Relaxed structures: Fd-3m ZrMo2(111) on P-3m1 ZrTe2(0001)

4 cells of ZrMo2(111) on 7 of ZrTe2(0001), with [01-1] along [5-4-10]; the film is strained by −1.7% and −1.7% in the plane and +1.2% along its normal. The learned potential PET-MAD placed the film on the substrate, for up to three pairs of terminations. DFT then relaxed up to 6 Å on each side of the interface, with the rest of the substrate held and the rest of the film rigid, and the same atoms of each slab alone.

The interface (48 Mo, 28 Te and 38 Zr atoms), relaxed in r2SCAN+rVV10:
114
Lattice="-1.9943 10.3625 0 -7.977 -6.9083 0 0 0 38.4" pbc="T T F"
Te -7.983 -2.308 7.397
Te -3.995 -2.308 7.397
Te -5.989 1.147 7.397
Te -2.001 1.147 7.397
Te -7.983 4.601 7.397
Te -3.995 4.601 7.397
Te -2.001 8.055 7.397
Zr -5.996 -3.469 9.165
Zr -7.99 -0.015 9.165
Zr -4.002 -0.015 9.165
Zr -5.996 3.439 9.165
Zr -2.007 3.439 9.165
Zr -4.002 6.893 9.165
Zr -2.007 10.347 9.165
Te -7.989 -4.609 10.928
Te -5.995 -1.155 10.928
Te -2.006 -1.155 10.928
Te -7.989 2.299 10.928
Te -4 2.299 10.928
Te -5.995 5.753 10.928
Te -2.006 5.753 10.928
Te -4.11 -2.152 14.104
Te -5.99 1.142 14.09
Te -4.073 4.413 14.119
Te -1.797 8.069 14.108
Te -7.92 -2.216 14.214
Te -2.109 1.139 14.211
Te -7.914 4.494 14.221
Zr -3.993 6.905 15.422
Zr -5.954 -3.513 15.821
Zr -0.058 -0.01 15.813
Zr -1.967 3.493 15.812
Zr -7.714 0.121 16.11
Zr -4.243 0.142 16.109
Zr -5.989 3.145 16.124
Te -2.256 -1.396 17.468
Te -5.641 5.644 17.471
Te -2.071 6.096 17.466
Te -7.981 -4.618 17.651
Te -5.98 -1.459 17.926
Te -8.234 2.432 17.923
Te -3.727 2.426 17.925
Zr -5.979 1.134 19.489
Zr -5.21 -3.905 19.644
Zr -0.757 -0.49 19.647
Zr -2.031 4.33 19.639
Mo -3.906 -1.107 19.83
Mo -8.967 0.461 19.827
Mo -5.099 4.052 19.805
Mo -7.991 -4.622 20.303
Zr -4 6.887 20.532
Zr -7.046 -1.671 20.745
Zr -3.024 1.62 20.738
Zr -7.882 3.459 20.741
Mo -4.472 -2.556 22.222
Mo -2.473 -0.927 22.217
Mo -4.989 -0.022 22.233
Mo -7.485 0.857 22.232
Mo -5.478 2.577 22.226
Mo -3.551 4.296 22.215
Mo -5.953 5.2 22.217
Mo -1.541 6.031 22.215
Mo -1.963 8.575 22.217
Mo -6.443 -4.305 22.367
Mo -0.49 0.813 22.371
Mo -1.045 3.452 22.368
Zr -3.014 1.694 23.947
Zr -7.946 3.431 23.949
Zr -3.987 6.896 23.878
Zr -6.987 -1.715 23.95
Mo -4.977 -4.028 24.502
Mo -0.991 -0.59 24.498
Mo -5.98 1.139 24.494
Mo -2.001 4.598 24.5
Zr -7.974 -4.613 25.054
Zr -3.985 -1.159 25.054
Zr -8.971 0.568 25.054
Zr -4.982 4.022 25.054
Mo -5.985 -2.892 26.716
Mo -8.474 -2.014 26.714
Mo -6.47 -0.297 26.714
Mo -1.997 0.562 26.716
Mo -4.486 1.44 26.714
Mo -6.982 2.289 26.716
Mo -9.471 3.167 26.714
Mo -2.481 3.157 26.714
Mo -7.467 4.885 26.714
Mo -2.994 5.743 26.716
Mo -5.483 6.621 26.714
Mo -3.478 8.339 26.714
Zr -7.975 -4.613 28.359
Zr -3.987 -1.159 28.359
Zr -8.973 0.568 28.359
Zr -4.984 4.022 28.359
Mo -6.979 -1.733 28.927
Mo -2.991 1.721 28.927
Mo -7.976 3.448 28.927
Mo -3.988 6.902 28.927
Zr -4.984 -4.036 29.479
Zr -0.996 -0.582 29.479
Zr -5.981 1.145 29.479
Zr -1.993 4.599 29.479
Mo -6.839 -5.566 31.029
Mo -7.713 -3.146 31.03
Mo -2.851 -2.112 31.029
Mo -5.379 -1.666 31.028
Mo -7.836 -0.385 31.029
Mo -3.725 0.308 31.03
Mo -1.391 1.788 31.028
Mo -8.71 2.035 31.03
Mo -3.848 3.07 31.029
Mo -6.376 3.515 31.028
Mo -4.722 5.489 31.03
Mo -2.388 6.969 31.028

The strained slab of Fd-3m ZrMo2(111) alone (48 Mo and 24 Zr atoms), relaxed in r2SCAN+rVV10:
72
Lattice="-1.9943 10.3625 0 -7.977 -6.9083 0 0 0 25.6" pbc="T T F"
Zr -4.995 -4.051 7.059
Zr -1.007 -0.597 7.059
Zr -5.992 1.13 7.059
Zr -2.004 4.584 7.059
Mo -7.988 -4.636 7.551
Mo -4 -1.182 7.551
Mo -8.986 0.546 7.551
Mo -4.997 4 7.551
Zr -6.99 -1.738 8.122
Zr -3.001 1.716 8.122
Zr -7.987 3.443 8.122
Zr -3.998 6.897 8.122
Mo -6.491 -4.338 9.726
Mo -4.503 -2.617 9.726
Mo -2.503 -0.884 9.726
Mo -5.003 -0.017 9.727
Mo -7.488 0.843 9.726
Mo -0.514 0.837 9.726
Mo -5.5 2.564 9.726
Mo -1.014 3.437 9.727
Mo -3.5 4.297 9.726
Mo -6 5.164 9.727
Mo -1.512 6.018 9.726
Mo -2.011 8.618 9.727
Zr -6.994 -1.748 11.38
Zr -3.006 1.706 11.38
Zr -7.991 3.433 11.38
Zr -4.003 6.887 11.38
Mo -5 -4.046 11.931
Mo -1.012 -0.592 11.931
Mo -5.997 1.135 11.931
Mo -2.009 4.589 11.931
Zr -7.992 -4.625 12.499
Zr -4.003 -1.171 12.499
Zr -8.989 0.556 12.499
Zr -5 4.01 12.499
Mo -6.003 -2.904 14.161
Mo -8.492 -2.026 14.16
Mo -6.487 -0.309 14.16
Mo -2.014 0.55 14.161
Mo -4.503 1.428 14.16
Mo -7 2.277 14.161
Mo -2.499 3.146 14.16
Mo -9.489 3.155 14.16
Mo -7.484 4.873 14.16
Mo -3.011 5.731 14.161
Mo -5.5 6.609 14.16
Mo -3.496 8.327 14.16
Zr -7.993 -4.625 15.804
Zr -4.005 -1.171 15.804
Zr -8.99 0.556 15.804
Zr -5.002 4.01 15.804
Mo -6.997 -1.745 16.372
Mo -3.008 1.709 16.372
Mo -7.994 3.436 16.372
Mo -4.005 6.89 16.372
Zr -5.002 -4.048 16.925
Zr -1.013 -0.594 16.925
Zr -5.999 1.133 16.925
Zr -2.01 4.587 16.925
Mo -6.857 -5.578 18.475
Mo -7.731 -3.158 18.475
Mo -2.869 -2.123 18.475
Mo -5.397 -1.678 18.473
Mo -7.854 -0.396 18.475
Mo -3.743 0.296 18.475
Mo -1.409 1.776 18.473
Mo -8.728 2.023 18.475
Mo -3.866 3.058 18.475
Mo -6.394 3.503 18.473
Mo -4.74 5.477 18.475
Mo -2.406 6.957 18.473

The interface (48 Mo, 28 Te and 38 Zr atoms), relaxed in r2SCAN+rVV10:
114
Lattice="-1.9943 10.3625 0 -7.977 -6.9083 0 0 0 38.4" pbc="T T F"
Te -7.983 -2.308 7.202
Te -3.995 -2.308 7.202
Te -5.989 1.147 7.202
Te -2.001 1.147 7.202
Te -7.983 4.601 7.202
Te -3.995 4.601 7.202
Te -2.001 8.055 7.202
Zr -5.996 -3.469 8.97
Zr -7.99 -0.015 8.97
Zr -4.002 -0.015 8.97
Zr -5.996 3.439 8.97
Zr -2.007 3.439 8.97
Zr -4.002 6.893 8.97
Zr -2.007 10.347 8.97
Te -7.989 -4.609 10.732
Te -5.995 -1.155 10.732
Te -2.006 -1.155 10.732
Te -7.989 2.299 10.732
Te -4 2.299 10.732
Te -5.995 5.753 10.732
Te -2.006 5.753 10.732
Te -4.019 -2.296 13.844
Te -6.097 1.208 13.922
Te -8 4.507 13.927
Te -1.928 8.127 13.926
Te -8.01 -2.169 14.023
Te -1.906 1.104 14.013
Te -4.105 4.534 14.027
Zr -5.994 -3.561 15.527
Zr -4.108 0.05 15.521
Zr -3.927 6.977 15.507
Zr -1.997 3.451 15.579
Zr -7.983 0.285 15.902
Zr -9.796 3.335 15.906
Zr -6.236 3.351 15.905
Te -6.001 -1.265 17.364
Te -2.141 -1.112 17.369
Te -3.983 2.203 17.436
Te -5.903 5.844 17.374
Te -2.112 5.814 17.444
Te -7.929 -4.525 17.455
Te -7.975 2.34 18.182
Mo -0.55 -0.398 19.666
Mo -7.351 -0.204 19.679
Mo -6.104 4.186 19.699
Mo -6.546 -5.486 19.842
Mo -1.907 7.524 19.839
Mo -4.512 -3.693 19.924
Mo -5.007 -1.067 19.892
Mo -5.513 1.567 19.885
Mo -3.47 3.272 19.892
Mo -1.527 4.864 19.937
Mo -2.485 -1.944 19.96
Mo -1.037 2.367 19.966
Zr -7.001 -2.827 21.431
Zr -2.994 0.636 21.433
Zr -7.986 2.352 21.421
Zr -4.008 5.81 21.426
Mo -7.99 -5.719 22.011
Mo -8.976 -0.524 22.005
Mo -5.002 2.94 22.015
Mo -4.009 -2.243 22.107
Zr -6.005 0.052 22.542
Zr -6.999 5.215 22.539
Zr -2.992 8.681 22.545
Zr -2.018 3.502 22.621
Mo -7.992 -1.669 24.243
Mo -8.485 0.916 24.237
Mo -1.506 0.909 24.245
Mo -6.505 2.644 24.24
Mo -8.987 3.497 24.236
Mo -4.511 4.368 24.241
Mo -7.49 -4.265 24.259
Mo -5.509 -2.544 24.256
Mo -3.504 -0.801 24.261
Mo -4.007 1.777 24.256
Mo -2.509 6.098 24.256
Mo -4.993 6.952 24.258
Zr -5.997 0.055 25.915
Zr -2.009 3.509 25.915
Zr -6.995 5.236 25.915
Zr -3.006 8.69 25.915
Mo -6.995 -2.824 26.481
Mo -3.007 0.63 26.481
Mo -7.993 2.357 26.481
Mo -4.004 5.811 26.481
Zr -7.99 -5.701 27.025
Zr -4.002 -2.247 27.025
Zr -8.988 -0.52 27.025
Zr -4.999 2.934 27.025
Mo -5.991 -3.974 28.677
Mo -8.485 -3.111 28.683
Mo -6.492 -1.386 28.678
Mo -2.003 -0.52 28.677
Mo -4.496 0.343 28.683
Mo -6.988 1.207 28.677
Mo -9.482 2.07 28.683
Mo -2.503 2.068 28.678
Mo -7.489 3.795 28.678
Mo -3 4.661 28.677
Mo -5.493 5.524 28.683
Mo -3.501 7.25 28.678
Zr -7.98 -5.7 30.312
Zr -3.991 -2.246 30.312
Zr -8.977 -0.519 30.312
Zr -4.989 2.935 30.312
Mo -5.989 0.054 30.813
Mo -2 3.508 30.813
Mo -6.986 5.235 30.813
Mo -2.998 8.689 30.813
Zr -6.981 -2.819 31.288
Zr -2.992 0.635 31.288
Zr -7.978 2.362 31.288
Zr -3.989 5.816 31.288

The strained slab of Fd-3m ZrMo2(111) alone (48 Mo and 24 Zr atoms), relaxed in r2SCAN+rVV10:
72
Lattice="-1.9943 10.3625 0 -7.977 -6.9083 0 0 0 25.6" pbc="T T F"
Mo -6.432 -5.461 7.077
Mo -4.641 -3.69 7.061
Mo -2.443 -2.006 7.077
Mo -4.969 -1.011 7.076
Mo -7.429 -0.279 7.077
Mo -0.653 -0.236 7.061
Mo -5.638 1.491 7.061
Mo -0.981 2.443 7.076
Mo -3.44 3.175 7.077
Mo -5.966 4.17 7.076
Mo -1.65 4.946 7.061
Mo -1.978 7.624 7.076
Zr -7.007 -2.814 8.605
Zr -3.018 0.64 8.605
Zr -8.004 2.367 8.605
Zr -4.015 5.822 8.605
Mo -7.997 -5.689 9.233
Mo -4.009 -2.235 9.233
Mo -8.994 -0.508 9.233
Mo -5.006 2.946 9.233
Zr -6.007 0.061 9.745
Zr -2.019 3.515 9.745
Zr -7.005 5.242 9.745
Zr -3.016 8.697 9.745
Mo -7.504 -4.245 11.431
Mo -5.515 -2.525 11.429
Mo -7.999 -1.664 11.43
Mo -3.516 -0.791 11.431
Mo -8.501 0.936 11.431
Mo -1.527 0.929 11.429
Mo -4.011 1.79 11.43
Mo -6.513 2.656 11.429
Mo -8.996 3.517 11.43
Mo -4.513 4.39 11.431
Mo -2.524 6.11 11.429
Mo -5.008 6.972 11.43
Zr -6.009 0.071 13.1
Zr -2.021 3.525 13.1
Zr -7.007 5.252 13.1
Zr -3.018 8.706 13.1
Mo -7.008 -2.808 13.667
Mo -3.019 0.646 13.667
Mo -8.005 2.373 13.667
Mo -4.016 5.827 13.667
Zr -8.002 -5.685 14.211
Zr -4.014 -2.231 14.211
Zr -9 -0.504 14.211
Zr -5.011 2.951 14.211
Mo -6.003 -3.958 15.863
Mo -8.497 -3.095 15.869
Mo -6.504 -1.369 15.864
Mo -2.015 -0.504 15.863
Mo -4.508 0.359 15.869
Mo -7 1.223 15.863
Mo -9.494 2.086 15.869
Mo -2.515 2.085 15.864
Mo -7.501 3.812 15.864
Mo -3.012 4.678 15.863
Mo -5.505 5.54 15.869
Mo -3.513 7.266 15.864
Zr -7.992 -5.684 17.497
Zr -4.003 -2.229 17.497
Zr -8.989 -0.502 17.497
Zr -5.001 2.952 17.497
Mo -6.001 0.07 17.998
Mo -2.012 3.524 17.998
Mo -6.998 5.251 17.998
Mo -3.01 8.705 17.998
Zr -6.993 -2.802 18.474
Zr -3.004 0.652 18.474
Zr -7.99 2.379 18.474
Zr -4.002 5.833 18.474

The interface (48 Mo, 28 Te and 38 Zr atoms), relaxed in r2SCAN+rVV10:
114
Lattice="-1.9943 10.3625 0 -7.977 -6.9083 0 0 0 38.4" pbc="T T F"
Te -7.983 -2.308 7.089
Te -3.995 -2.308 7.089
Te -5.989 1.147 7.089
Te -2.001 1.147 7.089
Te -7.983 4.601 7.089
Te -3.995 4.601 7.089
Te -2.001 8.055 7.089
Zr -5.996 -3.469 8.857
Zr -7.99 -0.015 8.857
Zr -4.002 -0.015 8.857
Zr -5.996 3.439 8.857
Zr -2.007 3.439 8.857
Zr -4.002 6.893 8.857
Zr -2.007 10.347 8.857
Te -7.989 -4.609 10.62
Te -5.995 -1.155 10.62
Te -2.006 -1.155 10.62
Te -7.989 2.299 10.62
Te -4 2.299 10.62
Te -5.995 5.753 10.62
Te -2.006 5.753 10.62
Te -7.995 4.606 13.635
Te -3.995 -2.487 13.77
Te -6.152 1.239 13.788
Te -1.872 1.259 13.764
Te -8.033 -2.352 13.894
Te -4.032 4.672 13.887
Te -1.946 8.068 13.906
Zr -3.992 -0.017 15.101
Zr -6.059 -3.67 15.562
Zr -7.966 -0.078 15.626
Zr -9.774 3.544 15.563
Zr -2.093 3.477 15.629
Zr -6.147 3.636 15.561
Zr -3.948 6.974 15.641
Te -5.636 -1.326 17.084
Te -2.042 -0.741 17.078
Te -4.34 2.075 17.082
Te -8.165 -4.503 17.549
Te -7.992 2.127 17.538
Te -5.843 5.863 17.554
Te -2.021 5.772 17.819
Zr -7.998 4.616 18.892
Zr -7.28 -0.4 19.082
Zr -2.74 3.057 19.088
Zr -4.029 7.757 19.097
Mo -0.486 1.943 20.44
Mo -7.458 2.096 20.435
Mo -4.566 -1.43 20.488
Mo -2.494 0.273 20.504
Mo -5.015 1.224 20.484
Mo -5.456 3.755 20.548
Mo -6.105 6.351 20.451
Mo -2.046 9.778 20.549
Mo -6.52 -3.113 20.555
Mo -3.466 5.44 20.649
Mo -0.981 4.668 20.667
Mo -1.588 7.218 20.661
Zr -6.996 -0.511 22.206
Zr -2.985 2.871 22.207
Zr -8 4.623 22.152
Zr -4.056 8.073 22.209
Mo -4.017 0.02 22.723
Mo -7.977 -3.46 22.766
Mo -8.992 1.782 22.761
Mo -5.039 5.193 22.759
Zr -5.023 -2.847 23.282
Zr -1.031 0.58 23.282
Zr -5.992 2.323 23.279
Zr -2.023 5.776 23.338
Mo -7.007 -4.587 24.973
Mo -7.506 -1.996 24.973
Mo -3.018 -1.133 24.973
Mo -5.511 -0.27 24.973
Mo -8.004 0.594 24.973
Mo -3.517 1.458 24.973
Mo -8.503 3.185 24.973
Mo -1.522 3.184 24.973
Mo -4.016 4.048 24.973
Mo -6.508 4.911 24.973
Mo -4.515 6.639 24.973
Mo -2.52 8.365 24.973
Zr -5.012 -2.858 26.615
Zr -1.024 0.596 26.615
Zr -6.009 2.323 26.615
Zr -2.021 5.777 26.615
Mo -7.006 -0.556 27.193
Mo -3.017 2.898 27.193
Mo -8.003 4.625 27.193
Mo -4.014 8.079 27.193
Zr -8.003 -3.432 27.732
Zr -4.014 0.022 27.732
Zr -9 1.749 27.732
Zr -5.011 5.203 27.732
Mo -7.485 -6.019 29.382
Mo -5.513 -4.311 29.38
Mo -3.497 -2.565 29.382
Mo -6.015 -1.692 29.379
Mo -1.524 -0.857 29.38
Mo -8.483 -0.838 29.382
Mo -6.51 0.87 29.38
Mo -2.026 1.762 29.379
Mo -4.494 2.617 29.382
Mo -7.012 3.489 29.379
Mo -2.522 4.324 29.38
Mo -3.023 6.943 29.379
Zr -7.997 -3.424 30.904
Zr -4.008 0.03 30.904
Zr -8.994 1.757 30.904
Zr -5.005 5.211 30.904
Mo -5.013 -2.851 31.326
Mo -1.024 0.603 31.326
Mo -6.01 2.33 31.326
Mo -2.021 5.785 31.326

The strained slab of Fd-3m ZrMo2(111) alone (48 Mo and 24 Zr atoms), relaxed in r2SCAN+rVV10:
72
Lattice="-1.9943 10.3625 0 -7.977 -6.9083 0 0 0 25.6" pbc="T T F"
Zr -6.977 -0.563 6.681
Zr -2.993 2.874 6.68
Zr -7.98 4.604 6.681
Zr -3.989 8.045 6.681
Mo -6.459 -3.159 8.11
Mo -4.495 -1.461 8.098
Mo -2.465 0.291 8.109
Mo -4.998 1.172 8.114
Mo -7.455 2.025 8.115
Mo -0.506 1.996 8.097
Mo -5.491 3.724 8.1
Mo -1.01 4.623 8.11
Mo -3.464 5.472 8.113
Mo -6.004 6.355 8.113
Mo -1.505 7.17 8.098
Mo -2.013 9.806 8.111
Zr -6.978 -0.564 9.765
Zr -2.989 2.888 9.765
Zr -7.976 4.617 9.765
Zr -3.987 8.069 9.764
Mo -8.97 1.742 10.35
Mo -7.974 -3.439 10.352
Mo -3.985 0.016 10.351
Mo -4.982 5.197 10.352
Zr -4.986 -2.871 10.869
Zr -0.997 0.582 10.869
Zr -5.982 2.311 10.871
Zr -1.993 5.763 10.869
Mo -7.479 -2.009 12.55
Mo -3.491 1.445 12.55
Mo -8.476 3.172 12.55
Mo -4.488 6.626 12.55
Mo -6.98 -4.6 12.55
Mo -2.992 -1.146 12.55
Mo -5.484 -0.283 12.55
Mo -7.978 0.581 12.55
Mo -1.496 3.171 12.55
Mo -3.989 4.035 12.55
Mo -6.481 4.898 12.55
Mo -2.493 8.352 12.55
Zr -4.986 -2.871 14.192
Zr -0.997 0.583 14.192
Zr -5.983 2.31 14.192
Zr -1.994 5.764 14.192
Mo -6.979 -0.569 14.77
Mo -2.991 2.885 14.77
Mo -7.976 4.612 14.77
Mo -3.988 8.066 14.77
Zr -7.976 -3.445 15.309
Zr -3.988 0.009 15.309
Zr -8.973 1.736 15.309
Zr -4.985 5.19 15.309
Mo -7.459 -6.032 16.959
Mo -5.486 -4.324 16.957
Mo -3.47 -2.578 16.959
Mo -5.988 -1.705 16.956
Mo -8.456 -0.851 16.959
Mo -1.498 -0.87 16.957
Mo -6.483 0.857 16.957
Mo -2 1.749 16.956
Mo -4.468 2.604 16.959
Mo -6.985 3.476 16.956
Mo -2.495 4.311 16.957
Mo -2.997 6.93 16.956
Zr -7.97 -3.437 18.481
Zr -3.982 0.017 18.481
Zr -8.967 1.744 18.481
Zr -4.979 5.198 18.481
Mo -4.986 -2.864 18.903
Mo -0.997 0.59 18.903
Mo -5.983 2.317 18.903
Mo -1.995 5.772 18.903
